Relaxed crystal structures

Ti2ON2 (P1), relaxed in r2SCAN+rVV10:
{"group": "P1", "cell": {"a": 8.121, "b": 8.147, "c": 8.159, "alpha": 109.52, "beta": 109.43, "gamma": 109.27}, "sites": [["Ti", "1a", 0, 0, 0], ["Ti", "1a", 0.0068, 0.4926, 0.5023], ["Ti", "1a", 0.0461, 0.6973, 0.2423], ["Ti", "1a", 0.219, 0.1706, 0.4545], ["Ti", "1a", 0.2593, 0.466, 0.2208], ["Ti", "1a", 0.2693, 0.9574, 0.709], ["Ti", "1a", 0.3005, 0.7451, 0.957], ["Ti", "1a", 0.4668, 0.2083, 0.1702], ["Ti", "1a", 0.4911, 0.9096, 0.4097], ["Ti", "1a", 0.5152, 0.4231, 0.9141], ["Ti", "1a", 0.5458, 0.7081, 0.7505], ["Ti", "1a", 0.7168, 0.6674, 0.4665], ["Ti", "1a", 0.7439, 0.9578, 0.1997], ["Ti", "1a", 0.7565, 0.4659, 0.7059], ["Ti", "1a", 0.7942, 0.2534, 0.9632], ["Ti", "1a", 0.9706, 0.2167, 0.6645], ["O", "1a", 0.028, 0.2178, 0.9294], ["O", "1a", 0.2046, 0.9495, 0.93], ["O", "1a", 0.2101, 0.1896, 0.719], ["O", "1a", 0.4886, 0.4659, 0.166], ["O", "1a", 0.7121, 0.1808, 0.6691], ["O", "1a", 0.765, 0.9165, 0.4431], ["O", "1a", 0.9793, 0.7357, 0.4734], ["O", "1a", 0.9805, 0.9057, 0.1947], ["N", "1a", 0.0194, 0.4463, 0.2459], ["N", "1a", 0.0319, 0.4911, 0.7584], ["N", "1a", 0.2429, 0.6803, 0.1575], ["N", "1a", 0.2626, 0.2269, 0.2524], ["N", "1a", 0.2939, 0.7254, 0.6978], ["N", "1a", 0.3058, 0.9684, 0.4845], ["N", "1a", 0.4809, 0.6899, 0.479], ["N", "1a", 0.4797, 0.4152, 0.659], ["N", "1a", 0.5208, 0.6823, 0.986], ["N", "1a", 0.5281, 0.1814, 0.9397], ["N", "1a", 0.5295, 0.0072, 0.2164], ["N", "1a", 0.7147, 0.4118, 0.4329], ["N", "1a", 0.7498, 0.9981, 0.9768], ["N", "1a", 0.7952, 0.5089, 0.9833], ["N", "1a", 0.8109, 0.7347, 0.7485], ["N", "1a", 0.9922, 0.2294, 0.4344]]}

SrTaO2N (Cmcm), relaxed in r2SCAN+rVV10:
{"group": "Cmcm", "cell": {"a": 3.962, "b": 16.997, "c": 4.085}, "sites": [["Sr", "4c", 0, 0.3292, 0.25], ["Ta", "4c", 0, 0.0664, 0.25], ["O", "4c", 0, 0.1851, 0.25], ["O", "4c", 0, 0.5793, 0.25], ["N", "4c", 0, 0.9436, 0.25]]}

BaTaO2N (Cmcm), relaxed in r2SCAN+rVV10:
{"group": "Cmcm", "cell": {"a": 3.992, "b": 17.875, "c": 4.136}, "sites": [["Ba", "4c", 0, 0.3288, 0.25], ["Ta", "4c", 0, 0.0622, 0.25], ["O", "4c", 0, 0.1762, 0.25], ["O", "4c", 0, 0.5741, 0.25], ["N", "4c", 0, 0.9466, 0.25]]}

BaSrTa2O4N2 (Cmc21), relaxed in r2SCAN+rVV10:
{"group": "Cmc2_1", "cell": {"a": 3.982, "b": 33.873, "c": 4.144}, "sites": [["Ba", "4a", 0, 0.2916, 0.25], ["Sr", "4a", 0, 0.4091, 0.2626], ["Ta", "4a", 0, 0.0323, 0.2563], ["Ta", "4a", 0, 0.1513, 0.2684], ["O", "4a", 0, 0.541, 0.2472], ["O", "4a", 0, 0.0919, 0.2214], ["O", "4a", 0, 0.651, 0.2223], ["O", "4a", 0, 0.2107, 0.2326], ["N", "4a", 0, 0.9721, 0.2418], ["N", "4a", 0, 0.1493, 0.7257]]}

BaTaO2N (Cmc21), relaxed in r2SCAN+rVV10:
{"group": "Cmc2_1", "cell": {"a": 4.011, "b": 34.243, "c": 4.18}, "sites": [["Ba", "4a", 0, 0.291, 0.2519], ["Ba", "4a", 0, 0.4084, 0.25], ["Ta", "4a", 0, 0.0317, 0.2527], ["Ta", "4a", 0, 0.1529, 0.2707], ["O", "4a", 0, 0.5392, 0.2421], ["O", "4a", 0, 0.0924, 0.2333], ["O", "4a", 0, 0.6527, 0.2265], ["O", "4a", 0, 0.2112, 0.2314], ["N", "4a", 0, 0.9729, 0.2385], ["N", "4a", 0, 0.152, 0.7236]]}

BaLaHfTaO4N2 (Cmc21), relaxed in r2SCAN+rVV10:
{"group": "Cmc2_1", "cell": {"a": 4.004, "b": 33.704, "c": 4.31}, "sites": [["Ba", "4a", 0, 0.2915, 0.25], ["La", "4a", 0, 0.4128, 0.3155], ["Hf", "4a", 0, 0.0322, 0.2916], ["Ta", "4a", 0, 0.1522, 0.2702], ["O", "4a", 0, 0.5493, 0.3033], ["O", "4a", 0, 0.0953, 0.1746], ["O", "4a", 0, 0.6519, 0.207], ["O", "4a", 0, 0.2115, 0.2172], ["N", "4a", 0, 0.9695, 0.2813], ["N", "4a", 0, 0.1496, 0.7046]]}

BaSrZrWO4N2 (Cc), relaxed in r2SCAN+rVV10:
{"group": "Cc", "cell": {"a": 4.076, "b": 34.318, "c": 4.122, "beta": 89.43}, "sites": [["Ba", "4a", 0, 0.2907, 0.25], ["Sr", "4a", -0.0055, 0.4026, 0.2701], ["Zr", "4a", -0.0231, 0.0368, 0.2481], ["W", "4a", 0.0238, 0.1538, 0.275], ["O", "4a", 0.9731, 0.5468, 0.265], ["O", "4a", 0.9673, 0.0972, 0.1958], ["O", "4a", 0.9721, 0.2108, 0.2204], ["O", "4a", 0.9719, 0.9732, 0.2492], ["N", "4a", 0.9705, 0.6535, 0.2283], ["N", "4a", 0.9791, 0.1524, 0.7152]]}

BaSrTaWO3N3 (Cc), relaxed in r2SCAN+rVV10:
{"group": "Cc", "cell": {"a": 4, "b": 33.564, "c": 4.128, "beta": 89.55}, "sites": [["Ba", "4a", 0, 0.2919, 0.25], ["Sr", "4a", -0.001, 0.4081, 0.2567], ["Ta", "4a", -0.0101, 0.0326, 0.2459], ["W", "4a", 0.0218, 0.1512, 0.2756], ["O", "4a", 0.9756, 0.5411, 0.24], ["O", "4a", 0.9672, 0.0927, 0.2094], ["O", "4a", 0.9754, 0.2097, 0.2244], ["N", "4a", 0.9775, 0.9719, 0.2341], ["N", "4a", 0.9776, 0.6506, 0.2217], ["N", "4a", 0.9843, 0.1496, 0.7144]]}

Ba2SrZrW2O5N4 (Cc), relaxed in r2SCAN+rVV10:
{"group": "Cc", "cell": {"a": 4.093, "b": 49.947, "c": 4.174, "beta": 89.23}, "sites": [["Ba", "4a", 0, 0.2781, 0.25], ["Ba", "4a", 0.9941, 0.4331, 0.2469], ["Sr", "4a", 0.0081, 0.355, 0.2629], ["Zr", "4a", 0.983, 0.0248, 0.2382], ["W", "4a", 0.0244, 0.107, 0.2759], ["W", "4a", 0.0239, 0.1844, 0.2756], ["O", "4a", 0.98, 0.5301, 0.2419], ["O", "4a", 0.9737, 0.0674, 0.2208], ["O", "4a", 0.9544, 0.1455, 0.1979], ["O", "4a", 0.9695, 0.2233, 0.2185], ["O", "4a", 0.9802, 0.9815, 0.2384], ["N", "4a", 0.9663, 0.6074, 0.2241], ["N", "4a", 0.9794, 0.1069, 0.7083], ["N", "4a", 0.9681, 0.6838, 0.2248], ["N", "4a", 0.9817, 0.1836, 0.709]]}

Ba3SrZrW3O6N6 (Cc), relaxed in r2SCAN+rVV10:
{"group": "Cc", "cell": {"a": 4.107, "b": 65.73, "c": 4.192, "beta": 89.13}, "sites": [["Ba", "4a", 0, 0.2713, 0.25], ["Ba", "4a", 0.0019, 0.3886, 0.252], ["Ba", "4a", 0.9939, 0.4494, 0.2465], ["Sr", "4a", 0.0072, 0.3296, 0.2631], ["Zr", "4a", 0.9828, 0.0188, 0.2374], ["W", "4a", 0.0249, 0.081, 0.2763], ["W", "4a", 0.0244, 0.1417, 0.2759], ["W", "4a", 0.0241, 0.2003, 0.2757], ["O", "4a", 0.9792, 0.5227, 0.2411], ["O", "4a", 0.9796, 0.9859, 0.2375], ["O", "4a", 0.9726, 0.051, 0.2191], ["O", "4a", 0.9668, 0.1113, 0.2155], ["O", "4a", 0.9533, 0.1708, 0.1955], ["O", "4a", 0.9681, 0.2298, 0.217], ["N", "4a", 0.9651, 0.5811, 0.2247], ["N", "4a", 0.9806, 0.0806, 0.7062], ["N", "4a", 0.9647, 0.6419, 0.2235], ["N", "4a", 0.9808, 0.142, 0.7046], ["N", "4a", 0.9667, 0.6998, 0.2244], ["N", "4a", 0.9815, 0.1997, 0.7069]]}

Ba2Sr2ZrW3O6N6 (Cc), relaxed in r2SCAN+rVV10:
{"group": "Cc", "cell": {"a": 4.09, "b": 65.426, "c": 4.16, "beta": 89.17}, "sites": [["Ba", "4a", 0, 0.2714, 0.25], ["Ba", "4a", 0.9943, 0.4487, 0.2472], ["Sr", "4a", 0.008, 0.3887, 0.2618], ["Sr", "4a", 0.0083, 0.3303, 0.2625], ["Zr", "4a", 0.9832, 0.019, 0.2387], ["W", "4a", 0.0244, 0.0818, 0.276], ["W", "4a", 0.0243, 0.1407, 0.2755], ["W", "4a", 0.024, 0.1999, 0.2756], ["O", "4a", 0.9804, 0.5231, 0.2423], ["O", "4a", 0.9805, 0.9859, 0.2389], ["O", "4a", 0.9742, 0.0516, 0.2218], ["O", "4a", 0.9543, 0.1113, 0.1991], ["O", "4a", 0.9547, 0.1701, 0.1988], ["O", "4a", 0.9702, 0.2296, 0.2193], ["N", "4a", 0.9664, 0.5822, 0.2244], ["N", "4a", 0.9787, 0.0818, 0.7098], ["N", "4a", 0.9663, 0.6407, 0.2227], ["N", "4a", 0.9793, 0.1406, 0.7081], ["N", "4a", 0.9685, 0.6994, 0.2251], ["N", "4a", 0.9813, 0.1993, 0.7105]]}

Ba2Sr2ZrW3O6N6 (Amm2), relaxed in r2SCAN+rVV10:
{"group": "Amm2", "cell": {"a": 15.845, "b": 5.829, "c": 5.922}, "sites": [["Ba", "4c", 0.1324, 0, 0.496], ["Sr", "4c", 0.3796, 0, 0.5102], ["Zr", "2a", 0, 0, 0.9857], ["W", "4c", 0.2579, 0, 0.0259], ["W", "2b", 0.5, 0, 0.0252], ["O", "4d", 0, 0.2495, 0.2328], ["O", "4c", 0.1338, 0, 0.9706], ["O", "4c", 0.3791, 0, 0.9484], ["N", "8f", 0.2589, 0.2419, 0.2182], ["N", "4e", 0.5, 0.2417, 0.2172]]}

Ba2Sr2ZrW3O6N6 (R-3m), relaxed in r2SCAN+rVV10:
{"group": "R-3m", "cell": {"a": 5.706, "c": 28.158}, "sites": [["Ba", "6c", 0, 0, 0.3737], ["Sr", "6c", 0, 0, 0.1223], ["Zr", "3a", 0, 0, 0], ["W", "6c", 0, 0, 0.2414], ["W", "3b", 0, 0, 0.5], ["O", "18h", 0.8289, 0.1711, 0.0438], ["N", "18h", 0.5006, 0.4994, 0.1257]]}

Ba2Sr2ZrW3O6N6 (C2), relaxed in r2SCAN+rVV10:
{"group": "C2", "cell": {"a": 9.868, "b": 5.781, "c": 9.942, "beta": 108.84}, "sites": [["Ba", "4c", 0.3737, 0, 0.1215], ["Sr", "4c", 0.1214, 0.0224, 0.3676], ["Zr", "2a", 0, 0.0048, 0], ["W", "4c", 0.7546, 0.0213, 0.2737], ["W", "2b", 0, 0.5407, 0.5], ["O", "4c", 0.8757, 0.986, 0.1351], ["O", "4c", 0.1291, 0.2403, 0.1298], ["O", "4c", 0.1312, 0.7292, 0.127], ["N", "4c", 0.6264, 0.9877, 0.3746], ["N", "4c", 0.8718, 0.2404, 0.3783], ["N", "4c", 0.8778, 0.7428, 0.3766]]}

BaSrTa2O4N2 (Pmma), relaxed in r2SCAN+rVV10:
{"group": "Pmma", "cell": {"a": 5.76, "b": 8.012, "c": 5.796}, "sites": [["Ba", "2e", 0.25, 0, 0.7373], ["Sr", "2f", 0.25, 0.5, 0.7331], ["Ta", "4k", 0.25, 0.2552, 0.2314], ["O", "2e", 0.25, 0, 0.2435], ["O", "2f", 0.25, 0.5, 0.29], ["O", "4h", 0, 0.2472, 0.5], ["N", "4g", 0, 0.2681, 0]]}
